Relaxed point defects in S8O (Pca21)

Each is one defect in a periodic cell, named by the atoms that it adds and removes. Nearby atoms may have rearranged, and its site needn't be the most stable one. Unless it was free, the lattice is the bulk crystal's, which may come from another functional.

One interstitial S atom (O8S65, charge -2), loosely relaxed in r2SCAN+rVV10:
73
Lattice="0 8.0104 -7.9094 0 -8.0104 -7.9094 -13.1763 0 0" pbc="T T T"
S -11.303 -0.34 -14.812
S -4.633 0.064 -14.803
O -8.834 -1.519 -13.505
O -2.442 1.597 -13.279
S -5.426 -2.641 -12.768
S -12.202 2.795 -12.615
S -9.619 -1.355 -12.256
S -12.697 -3.727 -11.971
S -6.787 0.266 -11.955
S -3.17 1.471 -11.998
S -0.305 -0.147 -11.834
S -5.894 3.845 -11.649
S -5.394 -1.152 -11.365
S -9.381 -3.284 -11.157
S -12.085 1.273 -11.246
S -9.13 4.436 -11.192
S -2.631 -4.423 -11.066
S -8.485 -0.049 -10.922
S -2.819 3.401 -10.912
S -1.973 0.058 -10.769
O -10.718 -1.086 -10.081
O -4.066 -6.423 -9.371
O -4.239 1.478 -9.309
S -7.771 -5.502 -8.897
S -7.705 2.528 -8.776
S -11.709 -4.555 -8.666
S -11.754 3.599 -8.668
S -1.412 5.417 -8.727
S -1.244 -2.563 -8.608
S -10.462 -1.378 -8.574
S -5.031 -3.627 -8.533
S -4.938 4.359 -8.375
S -10.125 6.386 -8.248
S -7.067 -3.753 -8.109
S -6.16 7.727 -8.09
S -3.437 -6.469 -8.025
S -0.445 -4.335 -7.956
S -3.494 1.412 -8.03
S -0.524 3.739 -7.958
S -12.928 -7.875 -7.927
S -6.284 -0.301 -7.863
S -6.967 4.225 -7.923
S -0.014 0.382 -7.733
S -11.05 0.179 -7.468
S -7.865 -6.884 -7.408
S -7.748 1.067 -7.344
S -10.5 4.381 -7.334
S -1.305 6.891 -7.329
S -10.386 -3.997 -7.156
S -4.006 -4.522 -7.075
S -1.073 -1.191 -7.044
S -3.916 3.361 -6.994
S -4.646 0.009 -6.769
S -9.78 -5.676 -6.252
O -8.615 -1.653 -5.511
O -2.393 1.561 -5.343
S -11.931 2.589 -4.913
S -5.135 -2.528 -4.687
S -8.32 3.658 -4.559
S -1.53 4.422 -4.59
S -7.814 -4.436 -4.517
S -1.879 -3.511 -4.371
S -9.484 -1.627 -4.329
S -3.076 1.587 -4.031
S -6.304 3.737 -4.015
S -13.041 -3.568 -3.862
S -0.311 -0.17 -3.923
S -6.812 0.235 -3.924
S -11.902 1.103 -3.511
S -5.238 -0.993 -3.346
S -8.458 -0.213 -2.901
S -1.846 0.261 -2.736
O -10.84 -1.63 -1.634

One interstitial S atom (O8S65), loosely relaxed in r2SCAN+rVV10:
73
Lattice="0 8.0104 -7.9094 0 -8.0104 -7.9094 -13.1763 0 0" pbc="T T T"
S -4.718 -0.341 -14.964
S -11.344 -0.15 -14.729
O -9.014 -1.516 -13.393
O -2.024 1.242 -13.316
S -5.414 -2.647 -12.854
S -11.9 2.537 -12.719
S -9.699 -1.478 -12.083
S -2.885 1.259 -12.123
S -6.867 0.204 -11.975
S -12.813 -3.76 -11.936
S -6.166 3.869 -11.861
S -0.099 -0.305 -11.673
S -5.381 -1.146 -11.461
S -9.326 -3.469 -11.16
S -11.859 1.143 -11.222
S -2.703 3.306 -11.22
S -2.727 -4.57 -11.063
S -9.307 4.595 -11.108
S -8.456 -0.128 -10.821
S -1.76 0.06 -10.637
O -10.757 -1.51 -9.363
O -4.185 1.385 -9.411
O -10.881 6.466 -9.406
S -1.044 -2.645 -8.858
S -5.273 -3.241 -8.819
S -7.856 2.595 -8.816
S -1.269 5.353 -8.814
S -7.854 -5.348 -8.749
S -11.609 3.599 -8.557
S -4.969 4.272 -8.635
S -11.431 -4.427 -8.489
S -3.624 -6.721 -8.08
S -7.127 -3.536 -8.06
S -10.054 -1.462 -8.063
S -3.514 1.375 -8.094
S -6.968 4.268 -8.063
S -10.154 6.51 -8.119
S -0.284 -4.338 -8.034
S -0.442 3.672 -8.014
S -6.489 7.763 -8
S -12.987 -7.85 -7.896
S -6.408 -0.21 -7.885
S -12.891 0.191 -7.847
S -1.149 -1.232 -7.373
S -1.264 6.789 -7.353
S -7.764 -6.786 -7.287
S -3.94 -3.657 -7.26
S -7.848 1.179 -7.34
S -3.902 3.387 -7.205
S -10.535 4.531 -7.161
S -10.432 -3.439 -7.079
S -11.25 -0.11 -6.763
S -4.755 0.07 -6.801
S -4.595 -5.459 -6.668
O -8.976 -1.439 -5.408
O -2.432 1.523 -5.433
S -12.019 2.559 -4.833
S -1.603 -3.778 -4.688
S -8.25 3.632 -4.659
S -8.145 -4.264 -4.577
S -5.333 -2.405 -4.63
S -1.65 4.369 -4.551
S -12.791 -3.792 -4.074
S -9.732 -1.437 -4.136
S -3.152 1.483 -4.142
S -6.251 3.707 -4.099
S -0.358 -0.247 -3.955
S -6.975 0.323 -3.836
S -12.056 1.098 -3.399
S -5.502 -0.981 -3.174
S -1.998 0.07 -2.871
S -8.663 0.002 -2.83
O -4.257 1.507 -1.489

One interstitial S atom (O8S65, charge +2), loosely relaxed in r2SCAN+rVV10:
73
Lattice="0 8.0104 -7.9094 0 -8.0104 -7.9094 -13.1763 0 0" pbc="T T T"
S -11.277 -0.088 -14.799
S -4.621 -0.115 -14.646
O -9.005 -1.56 -13.388
O -2.355 1.294 -13.237
S -5.347 -2.646 -12.684
S -11.911 2.491 -12.695
S -9.707 -1.507 -12.087
S -12.714 -3.724 -11.934
S -6.863 0.157 -11.857
S -3.034 1.312 -11.918
S -0.201 -0.31 -11.732
S -5.401 -1.191 -11.245
S -11.912 1.063 -11.228
S -2.604 -4.573 -11.074
S -9.291 -3.465 -11.094
S -2.694 3.384 -11.104
S -9.256 4.55 -11.134
S -8.541 -0.094 -10.817
S -1.835 0.017 -10.635
O -10.856 -1.54 -9.473
O -4.221 1.554 -9.402
O -10.761 6.456 -9.442
S -1.357 5.574 -8.909
S -7.796 -5.56 -8.831
S -7.845 2.648 -8.824
S -11.68 -4.367 -8.583
S -1.46 -2.746 -8.552
S -5.011 4.416 -8.559
S -5.171 -3.586 -8.497
S -11.786 3.712 -8.544
S -10.158 -1.483 -8.171
S -12.79 -7.678 -8.09
S -3.517 1.534 -8.103
S -10.094 6.461 -8.118
S -7.089 -3.77 -8.018
S -0.591 3.941 -7.954
S -7.015 4.315 -7.995
S -6.2 7.661 -7.982
S -3.253 -6.92 -7.863
S -6.356 -0.149 -7.915
S -13.059 0.103 -7.919
S -0.441 -4.369 -7.832
S -1.205 7.094 -7.523
S -7.69 -7.023 -7.427
S -7.861 1.181 -7.405
S -10.494 -3.49 -7.241
S -1.318 -1.213 -7.189
S -3.89 3.526 -7.172
S -10.602 4.536 -7.17
S -11.354 -0.127 -6.902
S -4.079 -4.401 -6.786
S -4.746 0.214 -6.798
S -5.391 -5.345 -5.66
O -2.355 1.614 -5.525
O -8.968 -1.447 -5.44
S -5.265 -2.228 -4.929
S -11.921 2.633 -4.911
S -8.227 -4.25 -4.683
S -1.575 -3.773 -4.607
S -8.214 3.607 -4.573
S -1.546 4.419 -4.537
S -9.712 -1.436 -4.171
S -3.011 1.514 -4.203
S -6.131 -3.956 -4.128
S -0.172 -0.213 -4.116
S -12.761 -3.824 -4.028
S -6.205 3.683 -4.019
S -6.974 0.337 -3.906
S -11.896 1.135 -3.514
S -5.383 -0.93 -3.4
S -1.827 0.048 -3.034
S -8.534 -0.164 -2.792
O -3.821 1.231 -1.292

One interstitial S atom (O8S65, charge -1, atomic moments summing to 0.7 μB), loosely relaxed in r2SCAN+rVV10:
73
Lattice="0 8.0104 -7.9094 0 -8.0104 -7.9094 -13.1763 0 0" pbc="T T T"
S -11.308 -0.32 -14.838
S -4.595 0.095 -14.751
O -8.895 -1.511 -13.512
O -2.443 1.61 -13.256
S -5.414 -2.628 -12.762
S -12.22 2.804 -12.658
S -9.658 -1.361 -12.253
S -12.719 -3.72 -11.993
S -6.802 0.267 -12.012
S -3.171 1.49 -11.974
S -0.327 -0.145 -11.852
S -5.903 3.862 -11.638
S -5.413 -1.134 -11.365
S -12.102 1.284 -11.29
S -9.144 4.444 -11.195
S -2.64 -4.443 -11.097
S -9.355 -3.29 -11.15
S -8.492 0.03 -10.98
S -2.812 3.411 -10.884
S -1.976 0.061 -10.755
O -10.843 -1.029 -9.848
O -4.051 -6.41 -9.344
O -4.243 1.47 -9.3
S -7.666 -5.511 -8.928
S -7.742 2.482 -8.78
S -11.669 -4.533 -8.743
S -1.218 -2.596 -8.668
S -11.725 3.578 -8.654
S -1.396 5.389 -8.727
S -4.956 -3.606 -8.51
S -10.387 -1.311 -8.443
S -4.987 4.328 -8.376
S -10.132 6.391 -8.265
S -6.991 -3.773 -8.105
S -12.94 -7.882 -7.953
S -3.399 -6.451 -8.013
S -0.411 -4.35 -7.994
S -3.502 1.418 -8.02
S -6.115 7.735 -8.047
S -6.266 -0.332 -7.862
S -0.498 3.725 -7.945
S -7.007 4.171 -7.907
S -13.131 0.331 -7.813
S -7.745 -6.929 -7.462
S -7.768 1.006 -7.362
S -10.3 -4.013 -7.269
S -10.487 4.396 -7.326
S -1.298 6.873 -7.339
S -3.941 -4.507 -7.052
S -1.124 -1.207 -7.137
S -11.199 0.122 -7.148
S -3.936 3.36 -6.995
S -4.652 0.016 -6.748
S -9.774 -5.651 -6.283
O -8.73 -1.628 -5.529
O -2.398 1.536 -5.37
S -11.927 2.591 -4.899
S -5.121 -2.515 -4.664
S -8.291 3.675 -4.56
S -1.547 4.411 -4.622
S -7.813 -4.398 -4.526
S -1.887 -3.496 -4.347
S -9.54 -1.619 -4.302
S -3.081 1.564 -4.057
S -6.282 3.749 -4.005
S -13.038 -3.568 -3.879
S -0.308 -0.179 -3.943
S -6.842 0.232 -3.947
S -11.921 1.107 -3.493
S -5.263 -0.975 -3.336
S -8.493 -0.19 -2.919
S -1.86 0.229 -2.769
O -10.855 -1.642 -1.646

One interstitial S atom (O8S65, charge +1, atomic moments summing to 0.7 μB), loosely relaxed in r2SCAN+rVV10:
73
Lattice="0 8.0104 -7.9094 0 -8.0104 -7.9094 -13.1763 0 0" pbc="T T T"
S -11.226 -0.133 -14.761
S -4.685 0.106 -14.738
O -8.968 -1.513 -13.368
O -2.354 1.519 -13.316
S -5.391 -2.569 -12.749
S -9.701 -1.487 -12.084
S -3.123 1.462 -12.061
S -11.071 1.789 -11.985
S -12.793 -3.739 -11.944
S -6.903 0.24 -11.863
S -6.152 3.693 -11.88
S -0.34 -0.29 -11.638
S -5.425 -1.107 -11.315
S -9.272 4.537 -11.195
S -2.72 -4.535 -11.124
S -9.304 -3.455 -11.127
S -2.542 3.29 -10.911
S -8.527 -0.124 -10.765
S -2.113 -0.112 -10.797
S -12.297 1.065 -10.562
O -10.858 -1.459 -9.397
O -4.228 1.48 -9.377
S -7.792 -5.433 -8.837
S -7.805 2.572 -8.799
S -11.565 -4.333 -8.688
S -1.273 -2.592 -8.743
S -1.25 5.419 -8.694
S -4.995 -3.633 -8.564
S -11.604 3.646 -8.54
S -4.979 4.346 -8.518
S -10.057 6.502 -8.163
S -3.5 -6.528 -8.106
S -0.396 -4.317 -8.116
S -10.123 -1.453 -8.116
S -3.52 1.432 -8.075
S -6.995 -3.743 -8.018
S -6.992 4.257 -7.992
S -12.883 -7.795 -7.897
S -6.35 -0.246 -7.888
S -0.395 3.751 -7.884
S -6.319 7.783 -7.917
S -13.038 0.155 -7.637
S -7.8 -6.884 -7.393
S -7.817 1.124 -7.351
S -10.453 -3.481 -7.264
S -1.194 6.904 -7.293
S -3.92 -4.553 -7.16
S -1.277 -1.283 -7.167
S -10.443 4.539 -7.187
S -3.914 3.41 -7.119
S -4.711 0.065 -6.802
S -11.307 -0.195 -6.713
O -8.922 -1.515 -5.502
O -2.39 1.477 -5.412
S -12.3 -5.128 -5.319
S -11.949 2.592 -4.83
S -8.11 -4.354 -4.654
S -5.239 -2.663 -4.745
S -8.191 3.642 -4.596
S -1.612 4.355 -4.617
S -1.788 -3.557 -4.436
S -12.89 -3.546 -4.192
S -9.627 -1.475 -4.201
S -3.102 1.472 -4.117
S -6.767 0.164 -3.966
S -6.198 3.76 -4.018
S -0.274 -0.195 -3.889
S -11.942 1.146 -3.385
S -5.312 -1.176 -3.339
S -8.431 -0.134 -2.911
S -1.893 0.153 -2.79
O -10.784 -1.547 -1.538
O -4.202 1.513 -1.498
